Relaxed structures from a DFT study of H in place of O at the 180° domain wall on (010) in polar orthorhombic (Pca21) HfO2

They can include metastable forms and reference structures, such as a clean host or a free molecule. Learned potentials proposed many of the starting structures, and made any amorphous part.

The defect with the wall at one place (HHf56O111, charge +1), relaxed in r2SCAN+rVV10:
168
Lattice="5.0433 5.2312 0 -5.0433 5.2312 0 0.0001 0.0002 35.0619" pbc="T T T"
O -1.255 1.361 0.226
O -3.777 6.479 0.227
O 1.266 6.478 0.227
O -1.255 6.593 0.227
Hf 0.04 2.794 1.165
Hf -2.481 5.047 1.166
Hf 2.562 5.047 1.166
Hf 0.04 8.025 1.165
O -3.129 3.277 2.109
O 1.914 3.277 2.109
O -0.607 4.566 2.109
O -0.607 9.797 2.109
O -0.605 1.946 2.887
O -3.125 5.897 2.887
O 1.918 5.898 2.887
O -0.604 7.177 2.887
Hf 0.053 0.175 3.848
Hf 0.052 5.406 3.848
Hf -2.469 7.669 3.849
Hf 2.574 7.669 3.849
O -1.211 3.856 4.79
O -3.732 3.99 4.79
O 1.311 3.99 4.79
O -1.211 9.087 4.79
O 1.31 1.374 5.221
O -1.212 6.471 5.221
O 3.831 6.472 5.221
O 1.31 6.605 5.221
Hf 0.052 2.792 6.166
Hf -2.47 5.055 6.166
Hf 2.573 5.055 6.166
Hf 0.052 8.023 6.166
O -3.128 3.284 7.123
O 1.916 3.284 7.124
O -0.605 4.564 7.123
O -0.606 9.795 7.123
O -0.612 1.953 7.901
O -3.133 5.896 7.901
O 1.91 5.896 7.901
O -0.612 7.184 7.901
Hf 0.035 0.183 8.849
Hf 0.035 5.414 8.849
Hf -2.487 7.667 8.849
Hf 2.557 7.667 8.849
O 1.26 3.868 9.783
O -1.262 3.984 9.783
O 3.781 3.983 9.783
O 1.26 9.099 9.784
O 1.287 1.371 10.238
O -1.234 6.481 10.239
O 3.809 6.481 10.239
O 1.287 6.602 10.239
Hf -0.014 2.799 11.149
Hf -2.535 5.054 11.15
Hf 2.508 5.054 11.15
Hf -0.014 8.03 11.15
O -1.884 3.288 12.123
O 3.158 3.288 12.123
O 0.636 4.566 12.123
O 0.637 9.797 12.123
O 0.618 1.954 12.896
O -1.905 5.899 12.898
O 3.139 5.901 12.897
O 0.616 7.186 12.898
Hf -0.043 0.183 13.831
Hf -0.044 5.411 13.833
Hf -2.566 7.675 13.832
Hf 2.479 7.676 13.833
O 1.226 3.856 14.807
O -1.295 3.999 14.811
O 3.748 4 14.807
O 1.227 9.092 14.808
O -1.308 1.39 15.227
O -3.831 6.469 15.232
O 1.213 6.471 15.228
O -1.309 6.62 15.231
Hf -0.042 8.029 16.149
Hf -0.039 2.792 16.159
Hf -2.563 5.066 16.157
Hf 2.482 5.067 16.153
O -1.875 3.313 17.164
O 3.167 3.312 17.163
O 0.641 4.551 17.153
O 0.643 9.779 17.166
O 0.629 1.943 17.906
O -1.905 5.917 17.9
O 3.149 5.917 17.886
O 0.623 7.176 17.889
Hf -0.057 0.183 18.845
Hf -0.055 5.421 18.828
Hf -2.573 7.688 18.841
Hf 2.451 7.679 18.831
O 1.208 3.865 19.811
O -1.299 4.008 19.835
O 3.732 4.02 19.841
O 1.216 9.09 19.843
O -1.335 1.408 20.219
O 1.19 6.455 20.24
O -1.325 6.635 20.236
O 1.185 1.262 20.289
Hf -0.079 2.829 21.11
Hf -2.574 5.078 21.191
Hf 2.472 5.071 21.181
Hf -0.055 8.021 21.182
O -1.848 3.325 22.196
O 3.167 3.317 22.197
O 0.663 4.471 22.208
O -4.393 4.58 22.199
H 0.659 1.933 22.862
O -1.904 5.949 22.895
O 3.222 5.95 22.866
O 0.644 7.14 22.879
Hf -0.089 0.097 23.911
Hf -0.063 5.387 23.879
Hf -2.519 7.695 23.919
Hf 2.462 7.673 23.878
O 1.187 3.795 24.821
O -1.336 4.018 24.842
O 3.715 4 24.849
O 1.186 9.032 24.852
O -3.839 6.439 25.123
O -1.311 1.387 25.23
O 1.208 6.421 25.228
O -1.307 6.629 25.251
Hf -0.071 2.781 26.225
Hf -2.589 5.059 26.226
Hf 2.452 5.058 26.253
Hf -0.042 7.993 26.256
O -1.891 3.301 27.183
O 3.162 3.295 27.186
O 0.634 4.538 27.183
O 0.629 9.78 27.174
O 0.674 1.903 27.875
O -1.859 5.917 27.9
O 3.18 5.924 27.907
O 0.67 7.141 27.915
Hf -0.032 0.164 28.917
Hf -0.035 5.391 28.922
Hf -2.554 7.667 28.913
Hf 2.493 7.674 28.925
O 1.218 3.836 29.841
O -1.303 3.996 29.848
O 3.741 3.996 29.843
O 1.218 9.072 29.841
O -1.284 1.375 30.261
O -3.81 6.461 30.255
O 1.235 6.461 30.266
O -1.287 6.605 30.26
Hf -0.036 2.786 31.245
Hf 2.486 5.049 31.242
Hf -2.561 5.052 31.244
Hf -0.038 8.017 31.242
O -1.898 3.276 32.175
O 3.146 3.275 32.175
O 0.625 4.561 32.175
O 0.623 9.793 32.174
O 0.648 1.94 32.947
O -1.876 5.897 32.948
O 3.168 5.897 32.947
O 0.644 7.173 32.949
Hf -0.007 0.175 33.926
Hf -0.006 5.407 33.925
Hf -2.528 7.663 33.926
Hf 2.514 7.663 33.925
O -1.228 3.859 34.834
O -3.749 3.981 34.833
O 1.294 3.981 34.833
O -1.228 9.09 34.834

The defect with the wall at one place (HHf56O111, charge +1), relaxed in r2SCAN+rVV10:
168
Lattice="5.0433 5.2312 0 -5.0433 5.2312 0 0.0001 0.0002 35.0619" pbc="T T T"
O -1.227 1.371 0.23
O -3.749 6.48 0.23
O 1.295 6.48 0.231
O -1.227 6.602 0.23
Hf 0.073 2.799 1.141
Hf -2.448 5.054 1.142
Hf 2.595 5.053 1.142
Hf 0.074 8.029 1.142
O -3.098 3.287 2.115
O 1.944 3.288 2.115
O -0.576 4.566 2.115
O -0.577 9.797 2.114
O -0.558 1.953 2.888
O -3.079 5.901 2.888
O 1.965 5.899 2.89
O -0.556 7.185 2.889
Hf 0.103 0.182 3.823
Hf 0.104 5.41 3.825
Hf -2.419 7.676 3.824
Hf 2.626 7.674 3.824
O -1.166 3.855 4.798
O -3.688 3.999 4.798
O 1.355 3.998 4.802
O -1.167 9.091 4.8
O -1.152 1.237 5.223
O -1.153 6.47 5.22
O -3.675 6.621 5.218
O 1.369 6.62 5.222
Hf -2.422 5.066 6.144
Hf 2.623 5.066 6.149
Hf 0.102 8.028 6.141
Hf 0.1 2.791 6.151
O -0.581 4.55 7.145
O -3.107 3.311 7.155
O 1.935 3.312 7.156
O -0.583 9.778 7.158
O -0.569 1.942 7.897
O -3.09 5.916 7.878
O 1.964 5.916 7.892
O -0.563 7.175 7.881
Hf 0.116 0.183 8.837
Hf 0.115 5.42 8.82
Hf -2.391 7.678 8.823
Hf 2.633 7.686 8.833
O -1.148 3.864 9.803
O -3.672 4.018 9.833
O 1.359 4.006 9.827
O -1.157 9.089 9.835
O -1.13 6.455 10.231
O -3.648 6.637 10.211
O 1.384 6.634 10.228
O -1.125 1.262 10.281
Hf 0.139 2.828 11.101
Hf -2.412 5.07 11.173
Hf 2.634 5.077 11.183
Hf 0.115 8.02 11.173
O -3.106 3.316 12.189
O 1.91 3.323 12.187
O -0.602 4.471 12.199
O -0.589 9.812 12.191
H -0.597 1.933 12.855
O -3.159 5.948 12.859
O 1.966 5.947 12.888
O -0.582 7.14 12.871
Hf -4.893 5.328 13.903
Hf 0.123 5.386 13.871
Hf -2.401 7.672 13.87
Hf 2.579 7.694 13.911
O -1.126 3.795 14.813
O -3.654 3.998 14.841
O 1.396 4.017 14.833
O -1.125 9.031 14.844
O -1.145 1.207 15.116
O -1.148 6.42 15.22
O -3.672 6.617 15.222
O 1.367 6.627 15.243
Hf 0.131 2.78 16.217
Hf -2.391 5.057 16.245
Hf 2.649 5.058 16.218
Hf 0.103 7.992 16.248
O -3.101 3.294 17.177
O 1.953 3.3 17.174
O -0.573 4.537 17.175
O -0.568 9.779 17.165
O -0.612 1.901 17.867
O -3.119 5.923 17.898
O 1.92 5.916 17.892
O -0.608 7.14 17.906
Hf 0.094 0.162 18.909
Hf 0.097 5.39 18.914
Hf -2.431 7.673 18.916
Hf 2.616 7.666 18.905
O -1.155 3.834 19.833
O -3.678 3.995 19.835
O 1.366 3.995 19.839
O -1.156 9.07 19.833
O -1.171 1.229 20.247
O -1.173 6.46 20.258
O -3.697 6.605 20.253
O 1.35 6.604 20.252
Hf 0.098 2.785 21.237
Hf -2.423 5.048 21.235
Hf 2.623 5.051 21.236
Hf 0.1 8.016 21.234
O -3.083 3.273 22.167
O 1.961 3.275 22.167
O -0.562 4.559 22.167
O -0.561 9.792 22.166
O -0.585 1.938 22.939
O -3.105 5.896 22.939
O 1.938 5.895 22.94
O -0.582 7.172 22.941
Hf 0.069 0.174 23.918
Hf 0.068 5.406 23.917
Hf -2.453 7.662 23.917
Hf 2.589 7.662 23.918
O 1.29 3.858 24.825
O -1.233 3.98 24.825
O 3.811 3.98 24.825
O 1.289 9.089 24.826
O -1.205 6.477 25.281
O 3.839 6.478 25.281
O -3.726 6.591 25.28
O 1.317 6.591 25.281
Hf 0.021 2.793 26.219
Hf -2.5 5.046 26.22
Hf 2.543 5.046 26.219
Hf 0.021 8.024 26.219
O -1.853 3.276 27.163
O -4.375 4.565 27.162
O 0.668 4.565 27.163
O -1.853 8.507 27.163
O 0.666 1.945 27.94
O -1.856 5.896 27.941
O 3.187 5.896 27.941
O 0.666 7.176 27.941
Hf 0.009 0.174 28.902
Hf 0.009 5.405 28.902
Hf -2.513 7.668 28.902
Hf 2.53 7.668 28.902
O 1.272 3.855 29.843
O -1.249 3.989 29.843
O 3.794 3.989 29.843
O 1.272 9.086 29.843
O -1.248 1.373 30.274
O -3.77 6.471 30.274
O 1.273 6.471 30.274
O -1.248 6.604 30.274
Hf 0.009 2.791 31.219
Hf -2.512 5.054 31.22
Hf 2.531 5.054 31.22
Hf 0.009 8.022 31.219
O -1.855 3.283 32.177
O -4.377 4.564 32.177
O 0.666 4.564 32.177
O -1.855 8.514 32.177
O 0.673 1.952 32.955
O -1.849 5.895 32.955
O 3.194 5.895 32.955
O 0.673 7.184 32.955
Hf 0.025 0.182 33.902
Hf 0.026 5.413 33.902
Hf -2.496 7.667 33.903
Hf 2.547 7.667 33.903
O -1.199 3.868 34.837
O -3.721 3.983 34.836
O 1.323 3.983 34.836
O -1.199 9.099 34.837

The defect with the wall at one place (HHf56O111, charge +1), relaxed in r2SCAN+rVV10:
168
Lattice="5.0433 5.2312 0 -5.0433 5.2312 0 0.0001 0.0002 35.0619" pbc="T T T"
O -1.266 1.366 0.23
O -3.788 6.48 0.23
O 1.255 6.479 0.23
O -1.266 6.598 0.229
Hf 0.031 2.796 1.154
Hf -2.491 5.051 1.155
Hf 2.553 5.051 1.155
Hf 0.031 8.028 1.154
O -3.139 3.281 2.111
O 1.904 3.281 2.111
O -0.617 4.567 2.111
O -0.617 9.798 2.111
O -0.608 1.952 2.89
O -3.129 5.898 2.89
O 1.914 5.898 2.89
O -0.608 7.183 2.89
Hf 0.047 0.178 3.837
Hf 0.047 5.41 3.837
Hf -2.474 7.672 3.837
Hf 2.569 7.672 3.837
O -1.221 3.86 4.792
O -3.742 3.992 4.792
O 1.301 3.992 4.792
O -1.221 9.091 4.792
O 1.307 1.378 5.223
O -1.214 6.474 5.223
O 3.829 6.474 5.223
O 1.307 6.609 5.223
Hf 0.045 2.795 6.154
Hf -2.476 5.059 6.155
Hf 2.567 5.059 6.155
Hf 0.045 8.025 6.155
O -3.135 3.29 7.126
O 1.909 3.289 7.125
O -0.613 4.564 7.127
O -0.613 9.796 7.126
O -0.613 1.958 7.902
O -3.135 5.897 7.904
O 1.909 5.897 7.904
O -0.613 7.189 7.905
Hf 0.033 0.188 8.837
Hf 0.033 5.416 8.839
Hf -2.489 7.669 8.838
Hf 2.556 7.671 8.838
O 1.259 3.87 9.784
O -1.262 3.983 9.788
O 3.781 3.985 9.784
O 1.26 9.106 9.786
O 1.287 1.375 10.244
O -1.234 6.481 10.243
O 3.81 6.482 10.239
O 1.288 6.609 10.24
Hf -0.015 2.8 11.144
Hf -2.538 5.058 11.142
Hf 2.506 5.058 11.138
Hf -0.017 8.036 11.134
O -1.883 3.294 12.13
O 3.158 3.293 12.128
O 0.633 4.57 12.119
O 0.634 9.797 12.132
O 0.614 1.957 12.91
O -1.92 5.901 12.905
O 3.134 5.901 12.891
O 0.607 7.191 12.894
Hf -0.05 0.186 13.831
Hf -0.049 5.425 13.814
Hf -2.567 7.683 13.827
Hf 2.457 7.674 13.817
O 1.216 3.872 14.791
O -1.291 4.001 14.814
O 3.74 4.012 14.82
O 1.224 9.096 14.822
O -1.325 1.402 15.208
O 1.2 6.46 15.228
O -1.314 6.63 15.224
O 1.195 1.267 15.278
Hf -0.07 2.831 16.091
Hf -2.566 5.077 16.173
Hf 2.481 5.069 16.163
Hf -0.046 8.021 16.163
O -1.843 3.323 17.177
O 3.172 3.316 17.178
O 0.669 4.472 17.189
O -4.388 4.581 17.181
H 0.659 1.934 17.847
O -1.902 5.947 17.88
O 3.221 5.947 17.851
O 0.646 7.141 17.863
Hf -0.085 0.097 18.893
Hf -0.059 5.387 18.861
Hf -2.515 7.694 18.9
Hf 2.466 7.673 18.86
O 1.19 3.795 19.803
O -1.332 4.017 19.824
O 3.718 3.999 19.832
O 1.188 9.032 19.834
O -3.835 6.439 20.106
O -1.307 1.387 20.213
O 1.212 6.421 20.211
O -1.303 6.629 20.233
Hf -0.067 2.781 21.207
Hf -2.586 5.059 21.209
Hf 2.455 5.058 21.235
Hf -0.039 7.993 21.238
O -1.888 3.302 22.167
O 3.166 3.297 22.17
O 0.638 4.536 22.167
O 0.633 9.779 22.158
O 0.675 1.901 22.855
O -1.857 5.918 22.88
O 3.181 5.926 22.887
O 0.671 7.14 22.895
Hf -0.036 0.162 23.898
Hf -0.038 5.39 23.904
Hf -2.557 7.668 23.895
Hf 2.49 7.675 23.906
O 1.212 3.831 24.829
O -1.309 4.001 24.836
O 3.735 4.001 24.832
O 1.213 9.067 24.83
O -1.287 1.382 25.24
O -3.813 6.455 25.234
O 1.232 6.454 25.245
O -1.29 6.611 25.239
Hf -0.038 2.783 26.231
Hf -2.563 5.055 26.23
Hf 2.484 5.053 26.229
Hf -0.039 8.013 26.228
O -1.879 3.292 27.181
O 3.165 3.29 27.181
O 0.645 4.545 27.181
O 0.643 9.777 27.18
O 0.66 1.92 27.912
O -1.864 5.916 27.914
O 3.18 5.916 27.912
O 0.656 7.154 27.914
Hf -0.029 0.167 28.911
Hf -0.029 5.399 28.91
Hf -2.55 7.671 28.912
Hf 2.492 7.671 28.91
O 1.226 3.844 29.846
O -1.296 3.995 29.846
O 3.747 3.995 29.846
O 1.226 9.076 29.846
O -1.288 1.375 30.266
O -3.81 6.465 30.267
O 1.234 6.465 30.267
O -1.287 6.606 30.267
Hf -0.036 2.789 31.233
Hf -2.557 5.053 31.233
Hf 2.486 5.053 31.233
Hf -0.035 8.02 31.233
O -1.899 3.279 32.178
O 3.145 3.279 32.178
O 0.623 4.563 32.177
O 0.623 9.794 32.177
O 0.636 1.947 32.953
O -1.886 5.897 32.953
O 3.158 5.897 32.952
O 0.636 7.178 32.953
Hf -0.015 0.179 33.915
Hf -0.015 5.41 33.915
Hf -2.536 7.665 33.915
Hf 2.507 7.665 33.915
O -1.239 3.864 34.836
O -3.76 3.982 34.836
O 1.283 3.982 34.836
O -1.239 9.095 34.836

The defect with the wall at one place (HHf56O111, charge +1), relaxed in r2SCAN+rVV10:
168
Lattice="5.0433 5.2312 0 -5.0433 5.2312 0 0.0001 0.0002 35.0619" pbc="T T T"
O -1.269 1.367 0.229
O -3.791 6.481 0.23
O 1.252 6.481 0.23
O -1.269 6.598 0.229
Hf 0.027 2.797 1.155
Hf -2.494 5.053 1.156
Hf 2.549 5.053 1.155
Hf 0.027 8.029 1.155
O -3.146 3.285 2.114
O 1.897 3.285 2.114
O -0.623 4.567 2.113
O -0.623 9.798 2.113
O -0.614 1.952 2.889
O -3.135 5.901 2.889
O 1.908 5.901 2.889
O -0.615 7.184 2.889
Hf 0.043 0.18 3.837
Hf 0.043 5.411 3.837
Hf -2.478 7.675 3.838
Hf 2.565 7.675 3.838
O -1.225 3.858 4.798
O -3.746 3.998 4.798
O 1.297 3.998 4.798
O -1.225 9.089 4.798
O 1.302 1.387 5.221
O -1.219 6.47 5.221
O 3.824 6.47 5.221
O 1.302 6.618 5.22
Hf 0.037 2.794 6.159
Hf -2.485 5.065 6.159
Hf 2.558 5.065 6.16
Hf 0.036 8.025 6.159
O -3.168 3.309 7.15
O 1.876 3.308 7.149
O -0.646 4.552 7.149
O -0.646 9.783 7.149
O -0.637 1.945 7.888
O -3.159 5.918 7.888
O 1.884 5.918 7.887
O -0.639 7.175 7.887
Hf 0.04 0.183 8.84
Hf 0.039 5.413 8.841
Hf -2.483 7.68 8.842
Hf 2.562 7.682 8.841
O -1.232 3.861 9.819
O -3.751 4.006 9.817
O 1.291 4.003 9.815
O -1.229 9.092 9.815
O 1.307 1.389 10.241
O -1.215 6.475 10.238
O 3.829 6.474 10.238
O 1.306 6.623 10.235
Hf 0.04 2.797 11.166
Hf -2.483 5.068 11.168
Hf 2.561 5.065 11.16
Hf 0.04 8.032 11.16
O 1.903 3.297 12.148
O -0.626 4.567 12.148
O -3.149 3.303 12.15
O -0.624 9.801 12.153
O -0.617 1.963 12.925
O -3.138 5.902 12.941
O 1.894 5.909 12.91
O -0.62 7.202 12.919
Hf 0.029 5.433 13.838
Hf 2.54 7.666 13.845
Hf 0.031 0.184 13.852
Hf -2.489 7.679 13.853
O 1.249 3.887 14.787
O -1.259 3.98 14.805
O 3.775 3.986 14.815
O 1.259 9.105 14.82
O 3.803 6.482 15.244
O 1.283 1.4 15.303
O -1.235 6.48 15.255
O 1.284 6.6 15.259
Hf -0.044 2.837 16.092
Hf -2.539 5.065 16.177
Hf 2.511 5.055 16.165
Hf -0.017 8.025 16.167
O -1.853 3.296 17.159
O 3.164 3.292 17.161
O 0.657 4.487 17.173
O -4.401 4.6 17.16
H 0.637 1.942 17.866
O -1.917 5.925 17.904
O 3.194 5.922 17.883
O 0.624 7.157 17.891
Hf -0.078 0.098 18.895
Hf -0.051 5.388 18.867
Hf -2.504 7.687 18.904
Hf 2.471 7.665 18.866
O 1.201 3.799 19.798
O -1.322 4.007 19.821
O 3.73 3.989 19.829
O 1.199 9.039 19.831
O -3.827 6.443 20.111
O -1.296 1.38 20.219
O 1.221 6.425 20.221
O -1.294 6.62 20.242
Hf -0.057 2.78 21.206
Hf -2.577 5.055 21.208
Hf 2.465 5.054 21.234
Hf -0.03 7.993 21.238
O -1.883 3.298 22.165
O 3.171 3.292 22.168
O 0.643 4.536 22.165
O 0.638 9.779 22.156
O 0.677 1.901 22.859
O -1.857 5.914 22.884
O 3.183 5.922 22.89
O 0.671 7.141 22.899
Hf -0.031 0.161 23.899
Hf -0.033 5.388 23.904
Hf -2.552 7.666 23.895
Hf 2.494 7.674 23.907
O 1.217 3.83 24.829
O -1.304 3.999 24.835
O 3.74 3.999 24.831
O 1.217 9.066 24.83
O -1.283 1.38 25.24
O -3.809 6.454 25.235
O 1.237 6.454 25.245
O -1.286 6.609 25.24
Hf -0.034 2.782 26.23
Hf -2.559 5.054 26.23
Hf 2.487 5.051 26.229
Hf -0.036 8.012 26.228
O -1.876 3.291 27.18
O 3.168 3.289 27.18
O 0.647 4.545 27.18
O 0.645 9.777 27.179
O 0.661 1.92 27.912
O -1.863 5.915 27.913
O 3.181 5.915 27.912
O 0.658 7.154 27.914
Hf -0.028 0.167 28.91
Hf -0.027 5.398 28.91
Hf -2.549 7.671 28.911
Hf 2.493 7.671 28.91
O 1.227 3.844 29.846
O -1.296 3.995 29.845
O 3.748 3.995 29.846
O 1.226 9.076 29.846
O -1.287 1.375 30.265
O -3.809 6.465 30.266
O 1.235 6.465 30.267
O -1.287 6.606 30.267
Hf -0.035 2.789 31.232
Hf -2.557 5.053 31.233
Hf 2.486 5.053 31.233
Hf -0.035 8.02 31.232
O -1.898 3.279 32.177
O 3.145 3.28 32.177
O 0.623 4.564 32.177
O 0.623 9.795 32.177
O 0.635 1.947 32.952
O -1.887 5.898 32.952
O 3.156 5.898 32.952
O 0.635 7.178 32.952
Hf -0.017 0.18 33.914
Hf -0.017 5.411 33.914
Hf -2.538 7.667 33.915
Hf 2.505 7.667 33.915
O -1.242 3.865 34.837
O -3.763 3.983 34.836
O 1.28 3.983 34.836
O -1.242 9.096 34.837

The defect with the wall at one place (HHf56O111, charge +1), relaxed in r2SCAN+rVV10:
168
Lattice="5.0433 5.2312 0 -5.0433 5.2312 0 0.0001 0.0002 35.0619" pbc="T T T"
O -1.215 1.365 0.225
O -3.737 6.479 0.226
O 1.307 6.479 0.226
O -1.215 6.596 0.225
Hf 0.082 2.795 1.151
Hf -2.44 5.05 1.152
Hf 2.604 5.05 1.152
Hf 0.082 8.027 1.151
O -3.09 3.282 2.11
O 1.953 3.282 2.11
O -0.568 4.565 2.11
O -0.568 9.796 2.11
O -0.558 1.95 2.885
O -3.079 5.898 2.885
O 1.964 5.899 2.885
O -0.558 7.181 2.885
Hf 0.101 0.177 3.834
Hf 0.101 5.409 3.834
Hf -2.42 7.672 3.834
Hf 2.623 7.672 3.834
O -1.166 3.855 4.795
O -3.688 3.996 4.796
O 1.355 3.996 4.795
O -1.166 9.086 4.796
O -1.161 1.235 5.217
O -1.161 6.467 5.217
O -3.683 6.616 5.217
O 1.361 6.616 5.217
Hf 0.096 2.791 6.155
Hf -2.426 5.062 6.156
Hf 2.617 5.062 6.156
Hf 0.096 8.021 6.156
O -3.111 3.306 7.149
O 1.932 3.307 7.148
O -0.589 4.547 7.148
O -0.589 9.779 7.148
O -0.579 1.938 7.882
O -3.1 5.916 7.882
O 1.944 5.915 7.884
O -0.578 7.171 7.883
Hf 0.103 0.179 8.836
Hf 0.103 5.407 8.838
Hf -2.419 7.679 8.838
Hf 2.626 7.678 8.837
O -1.165 3.85 9.818
O -3.688 4.006 9.818
O 1.356 4.005 9.821
O -1.166 9.086 9.819
O -1.149 1.234 10.235
O -1.15 6.467 10.231
O -3.672 6.626 10.23
O 1.372 6.624 10.233
Hf 0.101 2.791 11.168
Hf -2.42 5.067 11.162
Hf 2.623 5.067 11.166
Hf 0.103 8.028 11.158
O -3.107 3.312 12.17
O 1.936 3.312 12.171
O -0.58 4.553 12.16
O -0.584 9.78 12.173
O -0.575 1.943 12.913
O -3.095 5.917 12.895
O 1.957 5.917 12.907
O -0.569 7.177 12.899
Hf 0.105 5.424 13.836
Hf -2.4 7.677 13.841
Hf 0.107 0.184 13.854
Hf 2.623 7.685 13.851
O -1.159 3.873 14.81
O -3.684 4.012 14.843
O 1.35 4.003 14.831
O -1.167 9.095 14.846
O -3.658 6.628 15.232
O 1.373 6.626 15.249
O -1.137 1.27 15.296
O -1.14 6.464 15.255
Hf 0.132 2.834 16.108
Hf -2.422 5.066 16.185
Hf 2.626 5.075 16.198
Hf 0.105 8.024 16.187
O -3.079 3.293 17.174
O 1.936 3.301 17.168
O -0.578 4.491 17.187
O -0.568 9.832 17.18
H -0.572 1.947 17.889
O -3.147 5.92 17.902
O 1.967 5.921 17.93
O -0.576 7.169 17.915
Hf 0.099 0.111 18.922
Hf 0.072 5.4 18.89
Hf -2.45 7.662 18.884
Hf 2.531 7.689 18.926
O 1.281 3.852 19.803
O -1.245 3.966 19.787
O 3.806 3.968 19.824
O 1.264 9.082 19.817
O -1.193 1.262 20.143
O -3.728 6.588 20.25
O -1.205 6.462 20.253
O 1.311 6.597 20.276
Hf 0.025 2.79 21.209
Hf -2.493 5.05 21.224
Hf 2.538 5.046 21.196
Hf -0.006 8.007 21.241
O -1.849 3.269 22.131
O -4.372 4.558 22.14
O 0.675 4.561 22.139
O -1.863 8.505 22.15
O 0.68 1.934 22.909
O -1.841 5.899 22.913
O 3.214 5.914 22.876
O 0.671 7.164 22.927
Hf 0.013 0.167 23.895
Hf 0.015 5.392 23.905
Hf -2.512 7.667 23.907
Hf 2.535 7.668 23.897
O 1.265 3.84 24.828
O -1.257 3.989 24.822
O 3.786 3.994 24.822
O 1.267 9.073 24.824
O -1.24 1.373 25.235
O -3.762 6.458 25.245
O 1.287 6.456 25.245
O -1.237 6.603 25.247
Hf 0.011 2.78 26.226
Hf -2.509 5.05 26.225
Hf 2.536 5.05 26.227
Hf 0.015 8.014 26.223
O -1.83 3.287 27.174
O -4.351 4.545 27.175
O 0.692 4.544 27.175
O -1.828 8.518 27.174
O 0.705 1.922 27.912
O -1.819 5.91 27.914
O 3.228 5.913 27.91
O 0.705 7.153 27.91
Hf 0.023 0.166 28.907
Hf 0.021 5.397 28.906
Hf -2.5 7.669 28.907
Hf 2.543 7.669 28.907
O 1.277 3.844 29.841
O -1.245 3.992 29.841
O 3.798 3.993 29.841
O 1.277 9.075 29.842
O -1.237 1.373 30.263
O -3.758 6.464 30.264
O 1.285 6.464 30.263
O -1.237 6.604 30.264
Hf 0.016 2.788 31.228
Hf -2.505 5.051 31.229
Hf 2.538 5.051 31.229
Hf 0.016 8.019 31.228
O -1.847 3.278 32.173
O -4.369 4.562 32.173
O 0.674 4.562 32.173
O -1.847 8.509 32.173
O 0.687 1.946 32.949
O -1.835 5.896 32.949
O 3.209 5.895 32.949
O 0.688 7.177 32.948
Hf 0.037 0.178 33.911
Hf 0.037 5.409 33.911
Hf -2.485 7.665 33.911
Hf 2.559 7.665 33.911
O -1.188 3.863 34.833
O -3.709 3.981 34.832
O 1.334 3.981 34.833
O -1.188 9.094 34.833
